Relaxed structures from a DFT study of an O vacancy near the interface of Hf0.5Zr0.5O2/SiO2 on Si(001)

They can include metastable forms and reference structures, such as a clean host or a free molecule. Learned potentials proposed many of the starting structures, and made any amorphous part.

A reaction's end (H5Hf17O129Si122Zr16, charge +1), relaxed in r2SCAN:
289
Lattice="10.8885 0 0 0 10.8885 0 1.0861 -0.355 38.0228" pbc="T T T"
O 2.851 2.742 0.128
O 8.316 8.123 0.189
Si 4.032 3.864 0.29
Si 9.46 9.278 0.274
Si 1.594 1.74 0.417
Si 2.006 7.06 0.396
Si 4.101 9.399 0.422
Si 7.205 6.978 0.503
Si 7.511 1.809 0.582
Si 9.18 3.589 0.607
Si 2.825 0.063 1.62
Si 0.239 8.158 1.554
Si 8.482 0.029 1.725
Si 5.67 2.791 1.659
Si 3.03 5.471 1.731
Si 5.631 8.204 1.743
Si 8.31 5.395 1.805
Si 0.102 2.774 1.851
Si 4.266 1.391 2.984
Si 9.78 6.806 3.009
Si 1.526 9.545 3.007
Si 1.556 4.168 3.076
Si 4.342 6.817 3.136
Si 7.028 9.583 3.053
Si 9.782 1.309 3.2
Si 6.923 4.116 3.165
Si 5.623 0.039 4.391
Si 8.344 2.719 4.447
Si 2.921 2.751 4.385
Si 0.21 5.501 4.45
Si 2.908 8.202 4.394
Si 8.396 8.179 4.379
Si 0.251 -0.038 4.502
Si 5.641 5.48 4.543
Si 1.598 1.387 5.799
Si 6.973 1.378 5.79
Si 4.242 4.097 5.81
Si 9.725 4.105 5.785
Si 1.561 6.86 5.792
Si 7.049 6.851 5.816
Si 9.725 9.514 5.805
Si 4.276 9.557 5.774
Si 8.351 0.012 7.125
Si 0.204 2.742 7.144
Si 5.625 2.745 7.147
Si 2.901 5.487 7.146
Si 5.651 8.205 7.15
Si 2.941 0.032 7.171
Si 8.383 5.464 7.175
Si 11.083 8.174 7.172
Si 4.301 1.397 8.535
Si 9.704 1.377 8.491
Si 1.55 4.131 8.504
Si 6.985 4.099 8.509
Si 4.281 6.826 8.508
Si 9.731 6.825 8.55
Si 1.555 9.544 8.511
Si 7.014 9.564 8.517
Si 11.041 -0.007 9.846
Si 5.678 0.043 9.882
Si 8.33 2.724 9.866
Si 2.94 2.8 9.852
Si 5.635 5.462 9.877
Si 11.084 5.46 9.898
Si 2.933 8.197 9.873
Si 8.354 8.196 9.893
Si 1.545 1.396 11.091
Si 9.666 4.104 11.208
Si 1.564 6.839 11.237
Si 6.973 6.838 11.239
Si 4.333 9.559 11.213
Si 7.01 1.375 11.303
Si 4.301 4.122 11.289
Si 9.688 9.554 11.29
Si 2.946 0.104 12.427
Si 11.036 2.671 12.446
Si 2.944 5.532 12.62
Si 8.329 5.489 12.592
Si 5.658 8.205 12.644
Si 11.088 8.188 12.607
Si 8.307 -0.022 12.72
Si 5.66 2.744 12.675
Si 1.501 4.058 13.721
Si 1.645 9.624 13.775
Si 4.261 1.332 13.957
Si 9.763 1.344 13.953
Si 6.999 4.147 14.036
Si 9.708 6.838 13.976
Si 4.228 6.945 14.058
Si 6.972 9.5 14.179
Si 2.591 2.533 15.074
Si 10.923 5.199 15.099
Si 0.534 0.201 15.192
Si 8.715 3.006 15.199
Si 5.827 5.789 15.307
Si 3.252 8.791 15.253
Si 5.067 10.419 15.271
Si 8.199 7.87 15.498
O 1.544 1.407 15.641
O 9.836 4.099 15.743
O 7.026 6.777 15.824
H 0.845 5.814 16.176
O 2.994 3.359 16.424
O 8.14 2.242 16.542
O 11.176 10.276 16.606
H 5.346 -0.039 16.674
O 5.049 5.397 16.695
O 2.461 8.665 16.726
O 8.854 8.156 16.995
Si 1.256 9.38 17.568
Si 7.752 2.733 18.012
Si 2.511 3.389 17.959
O 6.358 3.551 17.97
O 9.982 5.961 17.953
O 0.963 3.943 18.092
Si 5.195 4.674 18.109
Si 9.738 7.553 18.221
O 11.184 8.276 18.267
O 2.649 1.916 18.587
O 9.045 3.605 18.603
Si 10.43 4.556 18.614
O 3.714 4.263 18.651
O 1.939 10.271 18.743
O 7.419 1.524 18.998
O 5.817 5.639 19.27
Si 2.067 0.775 19.555
O 8.979 7.72 19.676
H 8.174 4.27 19.94
O 0.581 1.315 19.957
O 6.674 10.098 20.019
O 10.652 4.844 20.192
Si 7.536 0.568 20.285
O 9.136 0.298 20.445
O 7.819 4.569 20.814
Si 6.288 5.26 20.758
O 2.948 0.611 20.899
Si 10.381 1.066 21.093
Si 9.172 7.755 21.319
Hf 6.026 8.826 21.348
O 5.329 4.155 21.466
O 6.389 6.659 21.528
O 7.103 1.249 21.678
O 3.328 5.772 21.712
O 10.299 8.792 21.743
O 10.06 2.486 21.916
Zr 9.915 4.536 21.939
O 4.185 8.25 21.962
O 7.843 8.553 22.121
O 2.885 3.158 22.218
Si 3.933 4.369 22.246
O 1.592 7.686 22.199
O 10.96 0.27 22.382
Si 3.06 7.19 22.435
O 5.412 10.313 22.612
Hf 3.188 1.035 22.811
O 11.437 4.909 23.138
Zr 0.685 9.206 23.18
O 2.594 9.984 23.316
Zr 7.627 6.727 23.421
Hf 6.613 0.871 23.572
O 4.931 1.96 23.617
O 1.607 1.815 23.756
O 6.538 5.035 23.838
O 8.944 4.964 23.844
O 3.897 4.598 23.899
Hf 10.466 1.524 24.029
O 8.459 1.998 24.028
O 3.38 7.199 24.107
O 5.906 7.639 24.12
Hf 1.916 3.812 24.24
Zr 4.452 9.225 24.176
O 11.528 7.804 24.755
O 10.671 10.613 24.818
Zr 10.49 6.013 24.88
O 8.818 7.475 24.862
O 6.285 10.171 24.93
Hf 5.088 5.93 25.033
O 3.746 0.337 25.115
Zr 7.552 3.624 25.067
O 11.015 3.139 25.273
O 1.463 5.46 25.545
O 6.629 1.702 25.574
Zr 4.59 2.202 25.802
O 2.74 3.011 25.945
O 5.636 4.032 25.951
Hf 2.218 7.32 26.093
O 3.753 8.776 26.102
O 6.777 6.261 26.348
O 3.837 6.045 26.574
O 8.661 9.747 26.605
O 9.811 5.967 26.711
Zr 6.847 10.621 26.828
O 1.491 0.798 26.914
Hf 8.339 7.593 26.885
O 1.304 9.121 26.946
Hf 10.563 10.441 26.875
O 8.048 3.747 26.957
Zr 3.048 10.473 26.992
O 9.968 1.484 27.083
Hf 0.952 2.734 27.224
O 4.768 0.856 27.401
O 6.56 8.769 27.63
Zr 6.537 4.919 27.949
O 1.958 6.88 28.124
O 9.992 7.908 28.13
O 7.329 1.129 28.237
O 10.423 3.92 28.281
O 4.946 3.623 28.45
O 2.282 3.743 28.39
Hf 8.915 2.494 28.472
Zr 3.396 5.455 28.578
O 8.042 6.185 28.626
Hf 9.971 5.846 28.886
O 5.255 6.378 28.928
O 10.631 10.332 28.945
O 2.793 9.716 28.973
Zr 0.856 8.504 29.083
Zr 5.648 1.871 29.279
O 0.924 1.862 29.417
O 7.332 3.468 29.466
Hf 5.807 8.312 29.48
O 5.455 10.457 29.713
O 3.761 1.493 29.946
O 11.117 6.909 30.215
Hf 2.368 2.937 30.294
O 9.278 1.875 30.358
O 2.943 5.064 30.456
O 7.412 8.187 30.469
Hf 3.659 10.358 30.609
Zr 10.909 0.482 30.692
O 9.566 4.686 30.811
O 4.443 8.461 30.972
O 0.906 9.354 30.994
O 5.853 2.525 31.32
Zr 7.936 3.251 31.509
O 1.996 0.862 31.673
O 1.054 3.676 31.722
Si 10.591 4.505 32.044
Si 7.735 8.399 32.04
O 3.5 3.34 32.166
O 7.089 4.959 32.153
O 2.418 7.204 32.343
O 9.196 7.835 32.295
Hf 11.187 7.858 32.263
O 9.897 0.123 32.399
O 7.492 9.952 32.391
Si 4.849 2.59 32.609
Zr 2.535 5.166 32.581
O 7.796 1.699 32.718
O 11.242 5.806 32.727
O 3.227 9.831 32.767
O 6.519 7.602 32.862
Si 8.414 0.246 33.032
O 4.304 1.091 32.961
O 4.748 5.947 33.049
Si 2.779 0.472 33.075
O 9.759 3.595 33.139
Hf 4.076 7.949 33.057
Si 6.396 5.948 33.196
O 5.454 3.32 33.933
O 11.208 8.732 34.029
O 1.947 0.78 34.386
O 2.45 5.217 34.531
O 8.249 0.066 34.647
O 7.207 5.831 34.6
Si 9.989 3.439 34.81
O 3.423 7.63 34.904
O 11.517 2.881 35.13
O 8.79 2.511 35.324
O 9.269 7.472 35.325
O 3.492 2.549 35.394
O 9.654 4.917 35.357
Si 1.965 1.957 35.521
Si 5.118 2.81 35.469
Si 10.759 8.155 35.466
O 6.2 1.581 35.613
Si 8.504 6.063 35.569
Si 2.451 6.477 35.555
Si 7.811 1.251 35.66
O 11.83 6.997 35.822
O 5.441 3.825 36.702
O 10.81 9.243 36.695
O 1.872 1.274 36.983
O 2.879 5.906 37.009
O 7.883 5.996 37.065
O 8.165 0.801 37.155
H 5.832 9.615 37.231
H 10.742 3.648 37.293
O 4.101 7.91 37.967

A reaction's end (H5Hf17O129Si122Zr16, charge +1), relaxed in r2SCAN:
289
Lattice="10.8885 0 0 0 10.8885 0 1.0861 -0.355 38.0228" pbc="T T T"
O 2.857 2.741 0.119
O 8.326 8.12 0.184
Si 4.035 3.867 0.285
Si 9.464 9.281 0.271
Si 1.599 1.742 0.414
Si 2.013 7.064 0.393
Si 4.111 9.399 0.418
Si 7.212 6.978 0.501
Si 7.517 1.812 0.579
Si 9.189 3.59 0.603
Si 0.248 8.163 1.55
Si 2.835 0.065 1.614
Si 8.49 0.032 1.722
Si 5.678 2.796 1.655
Si 3.038 5.473 1.727
Si 5.642 8.206 1.742
Si 0.111 2.777 1.85
Si 8.32 5.396 1.802
Si 4.277 1.393 2.98
Si 9.793 6.808 3.005
Si 1.539 9.547 3.004
Si 1.568 4.17 3.075
Si 4.354 6.817 3.133
Si 7.04 9.584 3.052
Si 9.794 1.309 3.196
Si 6.935 4.117 3.162
Si 5.637 0.042 4.388
Si 8.358 2.72 4.445
Si 2.936 2.753 4.383
Si 0.224 5.504 4.447
Si 2.922 8.204 4.39
Si 8.412 8.181 4.376
Si 0.266 -0.035 4.5
Si 5.656 5.482 4.541
Si 1.615 1.389 5.797
Si 6.989 1.378 5.788
Si 4.26 4.097 5.809
Si 9.741 4.107 5.782
Si 1.578 6.861 5.789
Si 7.067 6.853 5.814
Si 9.742 9.514 5.802
Si 4.293 9.558 5.77
Si 8.37 0.013 7.122
Si 0.222 2.746 7.141
Si 5.645 2.746 7.146
Si 2.92 5.489 7.144
Si 5.67 8.208 7.147
Si 2.96 0.034 7.169
Si 8.402 5.467 7.172
Si 0.214 8.177 7.171
Si 4.322 1.396 8.535
Si 9.724 1.379 8.487
Si 1.572 4.132 8.503
Si 7.007 4.1 8.507
Si 4.302 6.828 8.504
Si 9.754 6.825 8.548
Si 1.577 9.547 8.51
Si 7.035 9.565 8.515
Si 11.066 0.001 9.844
Si 5.702 0.044 9.883
Si 8.355 2.725 9.864
Si 2.963 2.801 9.851
Si 5.656 5.463 9.873
Si 11.109 5.461 9.897
Si 2.957 8.201 9.87
Si 8.377 8.197 9.889
Si 1.57 1.401 11.095
Si 9.695 4.099 11.208
Si 1.594 6.84 11.233
Si 6.998 6.834 11.233
Si 4.357 9.56 11.214
Si 7.033 1.38 11.303
Si 4.327 4.121 11.289
Si 9.713 9.559 11.281
Si 2.977 0.114 12.43
Si 11.069 2.677 12.46
Si 2.974 5.531 12.62
Si 8.351 5.478 12.584
Si 5.685 8.198 12.638
Si 11.118 8.196 12.591
Si 8.338 -0.013 12.713
Si 5.686 2.747 12.683
Si 1.537 4.067 13.74
Si 1.677 9.626 13.766
Si 9.738 6.835 13.94
Si 4.284 1.343 13.973
Si 9.791 1.347 13.96
Si 7.032 4.141 14.048
Si 4.268 6.929 14.061
Si 6.996 9.508 14.157
Si 2.621 2.549 15.11
Si 10.947 5.216 15.098
Si 0.57 0.205 15.187
Si 8.748 3.004 15.222
Si 3.287 8.775 15.229
Si 5.869 5.783 15.328
Si 5.094 10.414 15.265
Si 8.233 7.876 15.442
O 1.573 1.412 15.65
O 9.862 4.117 15.73
O 7.066 6.792 15.809
H 0.843 5.845 16.187
O 3.009 3.364 16.471
O 8.203 2.252 16.575
O 11.224 10.272 16.598
H 5.377 -0.061 16.672
O 5.131 5.394 16.738
O 2.487 8.621 16.695
O 8.93 8.172 16.918
Si 1.314 9.373 17.542
Si 2.564 3.432 18.019
O 6.458 3.548 17.998
O 10.001 5.987 18.02
Si 7.872 2.765 18.063
O 1.05 4.052 18.187
Si 5.304 4.669 18.154
Si 9.778 7.585 18.166
O 11.223 8.302 18.274
O 9.205 3.555 18.608
O 2.625 1.958 18.662
O 3.818 4.25 18.687
Si 10.478 4.592 18.703
O 2.056 10.26 18.684
O 7.527 1.531 19.027
O 5.943 5.624 19.311
Si 2.071 0.741 19.543
O 8.938 7.86 19.578
O 11.415 1.123 19.906
O 6.561 10.133 19.988
Si 7.505 0.548 20.282
O 10.672 4.898 20.286
O 9.074 0.115 20.491
Si 6.352 5.29 20.833
O 2.921 0.577 20.911
Si 10.349 0.911 21.065
O 7.839 4.77 21.209
Si 9.105 8.121 21.152
Hf 5.9 8.875 21.326
O 5.316 4.197 21.473
O 6.279 6.766 21.526
O 10.377 8.85 21.649
O 7.092 1.225 21.683
O 3.28 5.771 21.725
O 10.004 2.345 21.831
Zr 9.728 4.329 21.86
H 9.193 6.73 21.854
O 4.082 8.28 21.95
O 7.806 8.649 22.027
O 2.887 3.146 22.207
Si 3.919 4.374 22.243
O 1.517 7.629 22.282
O 10.953 0.223 22.401
Si 3.007 7.178 22.455
O 5.336 10.341 22.62
Hf 3.175 1.036 22.808
O 11.296 4.782 23.144
Zr 0.679 9.208 23.221
Zr 7.54 6.677 23.335
O 2.552 9.973 23.347
Hf 6.588 0.882 23.578
O 4.909 1.972 23.622
O 1.578 1.805 23.726
O 8.882 4.986 23.831
O 3.857 4.601 23.902
O 6.473 5.046 23.857
Hf 10.446 1.514 24.015
O 8.442 2.041 24.006
O 3.361 7.207 24.121
O 5.889 7.632 24.107
Hf 1.86 3.815 24.2
Zr 4.419 9.229 24.204
Zr 10.452 6.004 24.817
O 8.75 7.467 24.766
O 11.468 7.821 24.789
O 10.643 10.618 24.827
O 6.268 10.172 24.916
Hf 5.04 5.938 25.047
O 3.733 0.322 25.113
Zr 7.528 3.642 25.069
O 10.995 3.087 25.288
O 1.426 5.464 25.493
O 6.615 1.71 25.564
Zr 4.555 2.217 25.793
O 2.705 2.999 25.926
O 5.604 4.036 25.965
Hf 2.169 7.31 26.105
O 3.725 8.765 26.117
O 6.735 6.269 26.349
O 3.785 6.037 26.582
O 8.634 9.744 26.572
O 9.761 5.968 26.651
Hf 8.315 7.588 26.821
Zr 6.829 10.631 26.823
O 1.469 0.782 26.919
Hf 10.534 10.426 26.887
O 8.021 3.75 26.957
O 1.289 9.121 26.955
Zr 3.031 10.472 27.005
O 9.944 1.466 27.107
Hf 0.934 2.72 27.217
O 4.745 0.873 27.394
O 6.539 8.779 27.616
Zr 6.514 4.926 27.955
O 1.9 6.853 28.121
O 9.978 7.911 28.076
O 7.308 1.135 28.234
O 10.405 3.928 28.258
O 2.266 3.732 28.385
Hf 8.899 2.502 28.475
O 4.92 3.64 28.471
Zr 3.371 5.447 28.584
O 8.027 6.197 28.603
Hf 9.953 5.857 28.847
O 5.23 6.385 28.924
O 2.773 9.707 28.978
O 10.6 10.322 28.954
Zr 11.718 8.504 29.082
Zr 5.627 1.877 29.276
O 0.9 1.859 29.419
O 7.311 3.473 29.465
Hf 5.797 8.317 29.471
O 5.438 10.458 29.702
O 3.741 1.489 29.943
O 11.064 6.922 30.203
Hf 2.346 2.932 30.293
O 9.256 1.873 30.358
O 2.906 5.064 30.456
O 7.398 8.189 30.467
Hf 3.645 10.355 30.61
Zr 10.888 0.48 30.697
O 9.55 4.68 30.794
O 4.435 8.462 30.968
O 0.886 9.352 30.995
O 5.836 2.523 31.317
Zr 7.918 3.252 31.509
O 1.977 0.86 31.673
O 1.035 3.667 31.724
Si 10.571 4.502 32.03
Si 7.714 8.402 32.039
O 3.485 3.341 32.161
O 7.073 4.962 32.151
O 2.401 7.2 32.336
O 9.175 7.841 32.303
Hf 11.165 7.857 32.263
O 9.876 0.123 32.401
O 7.469 9.955 32.389
Si 4.832 2.59 32.606
Zr 2.514 5.162 32.584
O 7.776 1.701 32.718
O 11.224 5.804 32.712
O 3.212 9.828 32.762
O 6.499 7.603 32.86
Si 8.391 0.247 33.033
O 4.287 1.09 32.954
Si 2.763 0.47 33.073
O 9.739 3.598 33.13
O 4.731 5.944 33.051
Hf 4.06 7.945 33.053
Si 6.38 5.949 33.197
O 5.442 3.317 33.928
O 11.199 8.729 34.027
O 1.937 0.777 34.387
O 2.429 5.22 34.532
O 8.231 0.065 34.647
O 7.196 5.835 34.599
Si 9.977 3.44 34.802
O 3.407 7.632 34.899
O 11.505 2.879 35.119
O 8.778 2.512 35.318
O 9.645 4.918 35.348
O 9.26 7.474 35.323
O 3.481 2.553 35.388
Si 1.955 1.958 35.518
Si 5.108 2.812 35.468
Si 10.749 8.157 35.466
O 6.189 1.582 35.614
Si 8.495 6.064 35.567
Si 2.438 6.48 35.556
Si 7.8 1.253 35.661
O 11.818 6.999 35.828
O 5.436 3.831 36.694
O 10.805 9.25 36.69
O 1.867 1.28 36.983
O 2.876 5.911 37.007
O 7.881 5.997 37.064
O 8.162 0.804 37.154
H 5.844 9.613 37.227
H 10.75 3.647 37.288
O 4.114 7.909 37.961

A reaction's end (H5Hf17O129Si122Zr16, charge +1), relaxed in r2SCAN:
289
Lattice="10.8885 0 0 0 10.8885 0 1.0861 -0.355 38.0228" pbc="T T T"
O 2.853 2.726 0.121
O 8.32 8.107 0.187
Si 4.03 3.853 0.291
Si 9.459 9.267 0.277
Si 1.593 1.729 0.413
Si 2.005 7.048 0.392
Si 4.103 9.384 0.426
Si 7.205 6.966 0.504
Si 7.509 1.797 0.58
Si 9.179 3.574 0.608
Si 2.823 0.048 1.619
Si 0.24 8.143 1.554
Si 8.478 0.015 1.724
Si 5.669 2.776 1.66
Si 3.026 5.456 1.73
Si 5.632 8.187 1.748
Si 8.309 5.38 1.806
Si 0.102 2.758 1.852
Si 4.266 1.373 2.985
Si 9.782 6.789 3.01
Si 1.528 9.528 3.009
Si 1.557 4.149 3.079
Si 4.342 6.797 3.138
Si 7.029 9.565 3.057
Si 9.783 1.29 3.2
Si 6.924 4.098 3.168
Si 5.623 0.019 4.394
Si 2.923 2.731 4.388
Si 2.909 8.182 4.397
Si 8.399 8.159 4.381
Si 8.346 2.698 4.451
Si 0.211 5.481 4.452
Si 5.642 5.459 4.546
Si 0.252 10.831 4.505
Si 1.601 1.365 5.803
Si 6.976 1.354 5.795
Si 4.246 4.073 5.816
Si 9.728 4.083 5.789
Si 1.564 6.837 5.796
Si 7.053 6.829 5.819
Si 4.28 9.535 5.778
Si 9.729 9.49 5.809
Si 8.353 -0.014 7.131
Si 0.207 2.719 7.15
Si 2.944 0.009 7.176
Si 5.629 2.72 7.154
Si 8.386 5.441 7.179
Si 2.903 5.461 7.152
Si 11.086 8.149 7.178
Si 5.655 8.182 7.155
Si 9.709 1.35 8.495
Si 4.306 1.371 8.543
Si 1.554 4.104 8.515
Si 6.992 4.072 8.516
Si 4.287 6.799 8.511
Si 1.561 9.518 8.516
Si 7.018 9.537 8.527
Si 9.736 6.798 8.557
Si 5.682 0.016 9.893
Si 11.047 -0.033 9.851
Si 8.338 2.694 9.872
Si 2.945 2.771 9.864
Si 5.639 5.433 9.882
Si 11.087 5.431 9.909
Si 2.939 8.169 9.876
Si 8.358 8.165 9.903
Si 1.551 1.365 11.104
Si 9.674 4.067 11.221
Si 1.575 6.81 11.242
Si 6.977 6.801 11.249
Si 4.336 9.528 11.22
Si 7.017 1.35 11.313
Si 4.311 4.092 11.3
Si 9.696 9.527 11.293
Si 2.95 0.07 12.442
Si 11.049 2.639 12.467
Si 8.325 5.439 12.602
Si 2.954 5.501 12.629
Si 5.661 8.172 12.649
Si 11.1 8.163 12.607
Si 8.318 -0.047 12.725
Si 5.668 2.715 12.694
Si 1.523 4.024 13.741
Si 1.65 9.593 13.796
Si 4.267 1.296 13.97
Si 9.772 1.311 13.972
Si 9.721 6.796 13.95
Si 7.003 4.105 14.075
Si 4.235 6.913 14.069
Si 6.978 9.473 14.172
Si 2.612 2.503 15.106
Si 10.937 5.174 15.098
Si 0.545 0.175 15.217
Si 8.732 2.963 15.238
Si 5.831 5.767 15.332
Si 3.258 8.753 15.27
Si 5.076 10.382 15.282
Si 8.217 7.835 15.454
O 1.556 1.382 15.666
O 9.854 4.074 15.734
O 7.045 6.756 15.81
H 0.857 5.801 16.169
O 3.044 3.313 16.456
O 8.209 2.203 16.599
O 11.194 10.253 16.638
H 5.363 -0.075 16.682
O 5.059 5.435 16.74
O 2.462 8.625 16.747
O 8.912 8.115 16.934
Si 1.268 9.348 17.593
O 6.523 3.665 17.907
Si 2.6 3.369 18.004
O 10.034 5.914 17.952
Si 7.864 2.777 18.064
Si 5.302 4.697 18.14
O 1.079 3.975 18.166
Si 9.748 7.497 18.176
O 11.182 8.257 18.315
O 2.676 1.886 18.632
O 9.238 3.492 18.62
O 3.844 4.194 18.684
Si 10.511 4.535 18.667
O 1.964 10.225 18.779
O 7.362 1.616 19.053
O 5.909 5.652 19.311
Si 2.096 0.736 19.584
O 8.91 7.66 19.593
O 0.609 1.235 20.016
O 6.61 10.137 20.002
O 10.725 4.902 20.237
O 9.113 0.271 20.332
Si 7.512 0.588 20.267
Si 6.37 5.312 20.817
O 2.976 0.575 20.936
H 11.239 8.225 21.027
Si 10.327 1.011 21.065
O 7.84 4.715 21.14
Si 9.103 7.732 21.221
O 10.457 8.709 21.372
Hf 6.026 8.903 21.385
O 5.317 4.247 21.476
O 6.357 6.789 21.513
O 7.159 1.197 21.716
O 3.27 5.824 21.703
Zr 9.736 4.468 21.829
O 10.039 2.422 21.895
O 4.159 8.326 21.952
O 7.945 8.664 22.047
O 2.908 3.185 22.209
Si 3.922 4.433 22.235
O 1.58 7.777 22.175
O 10.751 0.155 22.388
Si 3.05 7.248 22.419
O 5.341 10.395 22.635
Hf 3.215 1.088 22.82
O 11.325 4.864 23.132
Zr 7.616 6.698 23.344
Zr 0.69 9.296 23.255
O 2.517 10.019 23.369
Hf 6.598 0.912 23.601
O 1.546 1.819 23.643
O 4.938 2.035 23.635
O 6.488 5.072 23.838
O 3.851 4.668 23.886
O 8.896 4.976 23.868
Hf 10.424 1.558 24.002
O 8.43 2.052 24.035
O 3.353 7.26 24.087
O 5.902 7.682 24.077
Hf 1.86 3.843 24.17
Zr 4.455 9.253 24.193
O 11.502 7.86 24.727
Zr 10.463 6.036 24.803
O 8.785 7.5 24.793
O 10.688 10.651 24.827
O 6.291 10.193 24.925
Hf 5.066 5.98 25.017
O 3.749 0.367 25.091
Zr 7.528 3.676 25.061
O 11.006 3.118 25.261
O 1.438 5.497 25.484
O 6.613 1.73 25.596
Zr 4.571 2.254 25.818
O 2.704 3.021 25.887
O 5.609 4.077 25.948
Hf 2.188 7.335 26.087
O 3.74 8.796 26.101
O 6.755 6.295 26.335
O 3.804 6.076 26.557
O 8.652 9.774 26.576
O 9.798 6.005 26.656
Zr 6.841 -0.234 26.831
Hf 8.332 7.612 26.832
O 1.486 0.812 26.917
O 1.294 9.14 26.937
Hf 10.548 10.46 26.888
O 8.03 3.778 26.954
Zr 3.042 10.495 26.992
O 9.957 1.501 27.092
Hf 0.943 2.749 27.196
O 4.751 0.876 27.397
O 6.554 8.797 27.619
Zr 6.526 4.946 27.94
O 1.919 6.879 28.107
O 9.985 7.939 28.095
O 7.326 1.152 28.244
O 10.421 3.951 28.251
O 4.937 3.635 28.43
O 2.287 3.746 28.361
Hf 8.91 2.53 28.471
Zr 3.378 5.469 28.56
O 8.039 6.213 28.596
Hf 9.967 5.878 28.845
O 5.237 6.397 28.911
O 10.62 10.35 28.947
O 2.786 9.729 28.963
Zr 0.844 8.524 29.076
Zr 5.641 1.893 29.278
O 0.909 1.884 29.412
O 7.32 3.495 29.462
Hf 5.801 8.33 29.467
O 5.448 10.473 29.704
O 3.752 1.508 29.94
O 11.09 6.937 30.198
Hf 2.358 2.954 30.278
O 9.27 1.899 30.353
O 2.921 5.08 30.434
O 7.4 8.193 30.463
Hf 3.652 10.372 30.602
Zr 10.901 0.505 30.692
O 9.559 4.701 30.791
O 4.437 8.477 30.961
O 0.9 9.372 30.988
O 5.845 2.545 31.314
Zr 7.929 3.272 31.505
O 1.987 0.879 31.666
O 1.047 3.691 31.711
Si 10.582 4.521 32.025
Si 7.723 8.416 32.033
O 3.494 3.362 32.15
O 7.083 4.98 32.148
O 2.409 7.221 32.331
O 9.185 7.857 32.292
Hf 11.175 7.877 32.258
O 9.886 0.139 32.392
O 7.479 9.971 32.374
Si 4.839 2.61 32.603
Zr 2.524 5.182 32.57
O 7.786 1.717 32.709
O 11.233 5.824 32.708
O 3.223 9.847 32.757
O 6.509 7.621 32.861
Si 8.4 0.262 33.023
O 4.294 1.111 32.951
O 4.739 5.963 33.039
Si 2.772 0.488 33.068
O 9.753 3.611 33.125
Hf 4.067 7.963 33.051
Si 6.387 5.966 33.194
O 5.443 3.335 33.929
O 11.199 8.74 34.028
O 1.94 0.788 34.379
O 2.44 5.227 34.517
O 8.236 0.074 34.636
O 7.196 5.845 34.597
Si 9.983 3.447 34.798
O 3.413 7.638 34.895
O 11.511 2.889 35.12
O 8.785 2.517 35.309
O 9.646 4.924 35.346
O 9.261 7.478 35.323
O 3.484 2.558 35.388
Si 1.958 1.964 35.517
Si 5.111 2.818 35.467
Si 2.444 6.482 35.548
Si 10.751 8.159 35.465
O 6.194 1.589 35.602
Si 8.496 6.069 35.567
Si 7.804 1.259 35.653
O 11.822 6.999 35.815
O 5.435 3.826 36.703
O 10.806 9.241 36.698
O 1.867 1.277 36.977
O 2.873 5.905 36.998
O 8.162 0.805 37.145
O 7.879 5.992 37.062
H 5.838 9.599 37.236
H 10.737 3.631 37.291
O 4.106 7.895 37.966
